Relaxed structures: ErAs on CdS(10-10)

The contact is strained to fit the semiconductor's face, in one or more orientations, and the learned potential PET-MAD chose the terminations. DFT then relaxed each cell, with the semiconductor's middle held.

A periodic cell with two interfaces (As16Cd26Er21S32), relaxed in r2SCAN:
95
Lattice="4.1703 6.7775 0 -4.1703 6.7775 0 0.0025 -2.4101 42.2099" pbc="T T T"
S 0 0.837 0.602
Cd 0 3.392 0.602
S 0 7.615 0.602
Cd 0 10.169 0.602
Cd 0 0.003 3.01
S 0 4.226 3.01
Cd 0 6.781 3.01
S 0 11.004 3.01
Cd -2.085 3.392 4.214
Cd 2.085 3.392 4.214
S -2.085 7.615 4.214
S 2.085 7.615 4.214
S -2.082 4.22 6.616
S 2.089 4.22 6.616
Cd -2.082 6.773 6.651
Cd 2.088 6.773 6.651
S 0.003 0.849 7.79
S 0.003 7.626 7.79
Cd 0.004 3.402 7.877
Cd 0.004 10.18 7.877
Cd 0.006 0.054 10.254
S 0.005 4.246 10.275
Cd 0.006 6.832 10.254
S 0.005 11.023 10.275
Cd -2.08 3.263 11.352
Cd 2.091 3.263 11.352
S -2.08 7.556 11.384
S 2.091 7.556 11.385
S -2.078 3.548 14.036
S 2.092 3.548 14.036
S 0.007 0.084 14.138
S 0.007 6.862 14.138
Er -2.078 7.943 15.279
Er 2.093 7.943 15.279
Er 0.008 4.584 15.353
Er 0.008 11.361 15.353
As 0.006 2.304 17.153
As -2.079 5.702 17.175
As 2.091 5.702 17.175
As 0.006 9.081 17.154
Er 0.005 -0.002 18.748
Er -2.08 3.38 18.734
Er 2.091 3.38 18.734
Er 0.006 6.775 18.748
As 0.005 4.492 20.508
As -2.082 7.887 20.511
As 2.092 7.887 20.511
As 0.005 11.272 20.504
Er 0.005 2.19 22.109
Er -2.079 5.578 22.105
Er 2.088 5.578 22.105
Er 0.004 8.969 22.108
As 0.004 6.695 23.847
As 0.004 -0.095 23.858
As -2.089 3.308 23.861
As 2.096 3.308 23.861
Er 0.004 4.393 25.452
Er -2.086 7.777 25.454
Er 2.094 7.777 25.454
Er 0.004 11.165 25.461
As 0.003 2.123 27.164
As -2.042 5.517 27.215
As 2.048 5.517 27.215
As 0.003 8.856 27.212
Er 0.003 -0.18 28.779
Er -2.104 3.207 28.797
Er 2.111 3.207 28.797
Er 0.005 6.599 28.866
S 0.003 11.107 30.215
S 0.003 4.241 30.353
S -2.271 7.762 30.439
S 2.275 7.761 30.437
Cd -2.231 5.528 31.972
Cd 2.24 5.528 31.973
Er 0.002 2.207 32.228
S -1.899 1.838 34.149
S 1.903 1.838 34.15
Cd -2.04 4.439 34.402
Cd 2.046 4.439 34.403
Cd 0 7.885 35.509
S 0.003 -1.629 35.617
S 0.003 5.337 35.649
Cd 0.001 0.928 35.66
S 0.002 1.816 37.996
Cd 0.002 4.371 37.996
S 0.003 8.594 37.996
Cd 0.002 11.148 37.996
S -2.083 5.205 39.2
S 2.088 5.205 39.2
Cd -2.083 7.759 39.2
Cd 2.088 7.759 39.2
S -2.083 1.816 41.608
S 2.088 1.816 41.608
Cd -2.083 4.371 41.608
Cd 2.088 4.371 41.608
